Relaxed surfaces of YTiTaO6 (P-3)

Miller indices refer to the conventional cell with roughly a = 5.2 Å, c = 9.7 Å. A slab's termination, or an adsorbate's site, needn't be the most stable one. Unless it was free, the lattice is the bulk crystal's, which may come from another functional.

A (11-24) slab (72 O, 12 Ta, 12 Ti and 12 Y atoms), relaxed in r2SCAN:
108
Lattice="8.9487 0 0 0 14.161 0 0 0 24.7176" pbc="T T F"
O 4.49 2.768 7.496
O 4.46 9.849 7.496
O 1.838 3 7.724
O 7.112 10.081 7.724
O 4.518 0.218 7.924
O 6.994 3.243 7.935
O 4.433 7.299 7.925
O 1.957 10.325 7.935
O 1.73 0.203 8.003
O 7.221 7.284 8.004
O 7.405 0.438 8.061
Ti 2.941 1.473 8.054
Y 4.749 4.973 8.12
O 1.546 7.519 8.06
Ti 6.01 8.554 8.054
Y 4.198 12.054 8.121
Ta 5.967 1.58 8.233
Ta 2.984 8.661 8.232
O 0.051 4.847 9.31
O 8.898 11.928 9.311
Y 0.096 0.071 9.478
Ta 1.561 3.587 9.478
O 3.037 4.908 9.46
Y 8.856 7.151 9.477
Ta 7.389 10.667 9.479
O 5.912 11.988 9.459
Ti 7.546 3.642 9.647
Ti 1.403 10.723 9.647
O 6.171 5.046 9.666
O 2.778 12.126 9.668
O 2.865 2.02 9.832
O 6.086 9.101 9.832
O 0.015 2.357 9.868
O 8.936 9.438 9.868
O 5.982 2.073 10.018
O 2.968 9.154 10.018
O 4.519 6.66 11.211
O 1.64 6.782 11.217
O 4.43 13.741 11.211
O 7.308 13.864 11.218
O 7.351 6.883 11.414
O 1.599 13.963 11.414
O 1.74 3.976 11.484
Ti 3.037 5.4 11.47
O 7.208 11.057 11.484
Ti 5.912 12.484 11.467
Y 4.301 1.868 11.622
O 7.422 4.034 11.617
Ta 6.013 5.4 11.648
Y 4.649 8.949 11.621
O 1.526 11.115 11.619
Ta 2.936 12.477 11.651
O 4.515 4.14 11.798
O 4.435 11.221 11.799
O 8.908 1.515 12.919
O 0.04 8.595 12.918
Ta 7.41 0.255 13.07
O 6.001 1.621 13.1
Y 0.173 3.787 13.096
Ta 1.538 7.339 13.066
O 2.948 8.701 13.098
Y 8.774 10.867 13.096
Ti 1.437 0.255 13.248
O 2.734 1.679 13.233
O 6.215 8.759 13.234
O 2.876 5.853 13.303
Ti 7.511 7.332 13.251
O 6.072 12.933 13.303
O 6.115 5.952 13.499
O 0.045 6.075 13.506
O 2.834 13.034 13.501
O 8.904 13.156 13.507
O 7.441 3.582 14.7
O 1.507 10.662 14.7
O 4.46 3.298 14.85
O 4.488 10.378 14.849
O 1.61 3.634 14.886
O 7.338 10.715 14.885
O 1.696 7.69 15.05
O 7.252 0.609 15.052
Ti 5.877 2.013 15.07
Ti 3.071 9.093 15.071
Ta 2.913 2.068 15.239
Y 4.378 5.584 15.239
Ta 6.034 9.149 15.239
Y 4.567 12.664 15.24
O 1.437 0.747 15.258
O 7.511 7.828 15.258
O 4.423 0.808 15.407
O 4.525 7.888 15.407
Ta 7.456 4.075 16.485
Ta 1.49 11.155 16.485
Y 8.674 0.682 16.597
Y 0.276 7.762 16.597
Ti 1.534 4.182 16.664
O 6.018 5.217 16.657
O 2.744 5.452 16.714
Ti 7.413 11.262 16.663
O 2.928 12.297 16.657
O 6.202 12.532 16.714
O 6.429 2.412 16.783
O 8.905 5.437 16.793
O 2.517 9.49 16.783
O 0.041 12.517 16.792
O 2.636 2.655 16.994
O 6.311 9.735 16.993
O 8.933 2.887 17.221
O 0.014 9.967 17.221
